Relaxed surfaces of Rb3VSe4 (Pnma)

Miller indices refer to the conventional cell with roughly a = 9.8 Å, b = 11.2 Å, c = 9.7 Å. A slab's termination, or an adsorbate's site, needn't be the most stable one. Unless it was free, the lattice is the bulk crystal's, which may come from another functional.

A (001) slab (12 Rb, 16 Se and 4 V atoms), relaxed in r2SCAN+rVV10:
32
Lattice="9.7282 0 0 0 11.2218 0 0 0 25.6497" pbc="T T F"
Se 1.897 8.416 7.87
Rb 9.463 5.902 8.518
Rb 9.463 10.931 8.518
Rb 3.698 2.805 9.606
Se 0.112 2.805 9.789
Se 6.603 0.912 9.914
Se 6.603 4.699 9.914
V 2 8.416 10.125
V 7.679 2.805 10.576
Se 3.069 6.531 10.815
Se 3.069 10.302 10.815
Se 9.57 8.416 11.001
Rb 6.048 8.416 11.253
Rb 0.408 0.433 12.479
Rb 0.408 5.178 12.479
Se 2.857 2.805 12.807
Se 7.721 2.805 12.843
Rb 5.272 0.433 13.171
Rb 5.272 5.178 13.171
Rb 1.184 8.416 14.397
Se 4.706 8.416 14.648
Se 7.933 6.531 14.834
Se 7.933 10.302 14.834
V 2.815 2.805 15.074
V 6.864 8.416 15.525
Se 1.739 0.912 15.735
Se 1.739 4.699 15.735
Se 4.976 2.805 15.86
Rb 8.563 2.805 16.044
Rb 4.599 5.902 17.132
Rb 4.599 10.931 17.132
Se 6.761 8.416 17.78

A (001) slab with H added as an adsorbate (1 H, 12 Rb, 16 Se and 4 V atoms, net moment 1 μB), relaxed in r2SCAN+rVV10 with the first 19 atoms held:
33
Lattice="9.7282 0 0 0 11.2218 0 0 0 25.6497" pbc="T T F"
Se 1.897 8.416 6.62
Rb 9.463 5.902 7.268
Rb 9.463 10.931 7.268
Rb 3.698 2.805 8.356
Se 0.112 2.805 8.539
Se 6.603 0.912 8.664
Se 6.603 4.699 8.664
V 2 8.416 8.875
V 7.679 2.805 9.326
Se 3.069 6.531 9.565
Se 3.069 10.302 9.565
Se 9.57 8.416 9.751
Rb 6.048 8.416 10.003
Rb 0.408 0.433 11.229
Rb 0.408 5.178 11.229
Se 2.857 2.805 11.557
Se 7.721 2.805 11.593
Rb 5.272 0.433 11.921
Rb 5.272 5.178 11.921
Rb 1.305 8.417 13.067
Se 4.725 8.416 13.519
Se 8.011 6.453 13.675
Se 8.011 10.374 13.67
V 2.82 2.801 13.823
V 6.995 8.415 14.237
Se 1.75 0.909 14.491
Se 1.746 4.687 14.499
Se 4.991 2.802 14.589
Rb 8.571 2.793 14.774
Rb 4.624 5.849 15.823
Rb 4.62 10.98 15.832
Se 6.612 8.416 16.68
H 7.991 8.412 17.181

A (001) slab with H added as an adsorbate (1 H, 12 Rb, 16 Se and 4 V atoms, net moment 1 μB), relaxed in r2SCAN+rVV10 with the first 19 atoms held:
33
Lattice="9.7282 0 0 0 11.2218 0 0 0 25.6497" pbc="T T F"
Se 1.897 8.416 6.62
Rb 9.463 5.902 7.268
Rb 9.463 10.931 7.268
Rb 3.698 2.805 8.356
Se 0.112 2.805 8.539
Se 6.603 0.912 8.664
Se 6.603 4.699 8.664
V 2 8.416 8.875
V 7.679 2.805 9.326
Se 3.069 6.531 9.565
Se 3.069 10.302 9.565
Se 9.57 8.416 9.751
Rb 6.048 8.416 10.003
Rb 0.408 0.433 11.229
Rb 0.408 5.178 11.229
Se 2.857 2.805 11.557
Se 7.721 2.805 11.593
Rb 5.272 0.433 11.921
Rb 5.272 5.178 11.921
Rb 1.234 8.503 13.081
Se 4.737 8.385 13.44
Se 7.947 10.281 13.536
Se 7.969 6.527 13.574
V 2.927 2.564 13.877
V 6.909 8.404 14.276
Se 1.736 4.632 14.432
Se 1.792 0.666 14.463
Rb 8.559 2.403 14.743
Se 5.091 2.7 14.682
Rb 4.829 5.827 15.814
H 1.589 4.598 15.901
Rb 4.615 10.828 15.978
Se 6.869 8.412 16.539

A (001) slab (12 Rb, 16 Se and 4 V atoms), relaxed in HSE06+D4 with the first 19 atoms held:
32
Lattice="9.7282 0 0 0 11.2218 0 0 0 25.6497" pbc="T T F"
Se 1.897 8.416 6.62
Rb 9.463 5.902 7.268
Rb 9.463 10.931 7.268
Rb 3.698 2.805 8.356
Se 0.112 2.805 8.539
Se 6.603 0.912 8.664
Se 6.603 4.699 8.664
V 2 8.416 8.875
V 7.679 2.805 9.326
Se 3.069 6.531 9.565
Se 3.069 10.302 9.565
Se 9.57 8.416 9.751
Rb 6.048 8.416 10.003
Rb 0.408 0.433 11.229
Rb 0.408 5.178 11.229
Se 2.857 2.805 11.557
Se 7.721 2.805 11.593
Rb 5.272 0.433 11.921
Rb 5.272 5.178 11.921
Rb 1.128 8.416 13.232
Se 4.692 8.416 13.417
Se 7.902 6.549 13.615
Se 7.902 10.284 13.615
V 2.808 2.805 13.811
V 6.828 8.416 14.296
Se 1.734 0.93 14.478
Se 1.734 4.68 14.478
Se 4.949 2.805 14.607
Rb 8.57 2.805 14.799
Rb 4.564 5.879 15.932
Rb 4.564 10.953 15.932
Se 6.715 8.416 16.54

A (001) slab with H added as an adsorbate (1 H, 12 Rb, 16 Se and 4 V atoms, net moment 1 μB), relaxed in HSE06+D4 with the first 19 atoms held:
33
Lattice="9.7282 0 0 0 11.2218 0 0 0 25.6497" pbc="T T F"
Se 1.897 8.416 6.62
Rb 9.463 5.902 7.268
Rb 9.463 10.931 7.268
Rb 3.698 2.805 8.356
Se 0.112 2.805 8.539
Se 6.603 0.912 8.664
Se 6.603 4.699 8.664
V 2 8.416 8.875
V 7.679 2.805 9.326
Se 3.069 6.531 9.565
Se 3.069 10.302 9.565
Se 9.57 8.416 9.751
Rb 6.048 8.416 10.003
Rb 0.408 0.433 11.229
Rb 0.408 5.178 11.229
Se 2.857 2.805 11.557
Se 7.721 2.805 11.593
Rb 5.272 0.433 11.921
Rb 5.272 5.178 11.921
Rb 1.282 8.413 13.116
Se 4.719 8.412 13.554
Se 8.003 6.46 13.687
Se 8.005 10.363 13.68
V 2.822 2.803 13.81
V 6.991 8.413 14.24
Se 1.755 0.935 14.49
Se 1.756 4.674 14.487
Se 4.976 2.804 14.578
Rb 8.592 2.809 14.78
Rb 4.598 5.826 15.873
Rb 4.603 11.002 15.868
Se 6.588 8.414 16.682
H 7.964 8.418 17.186
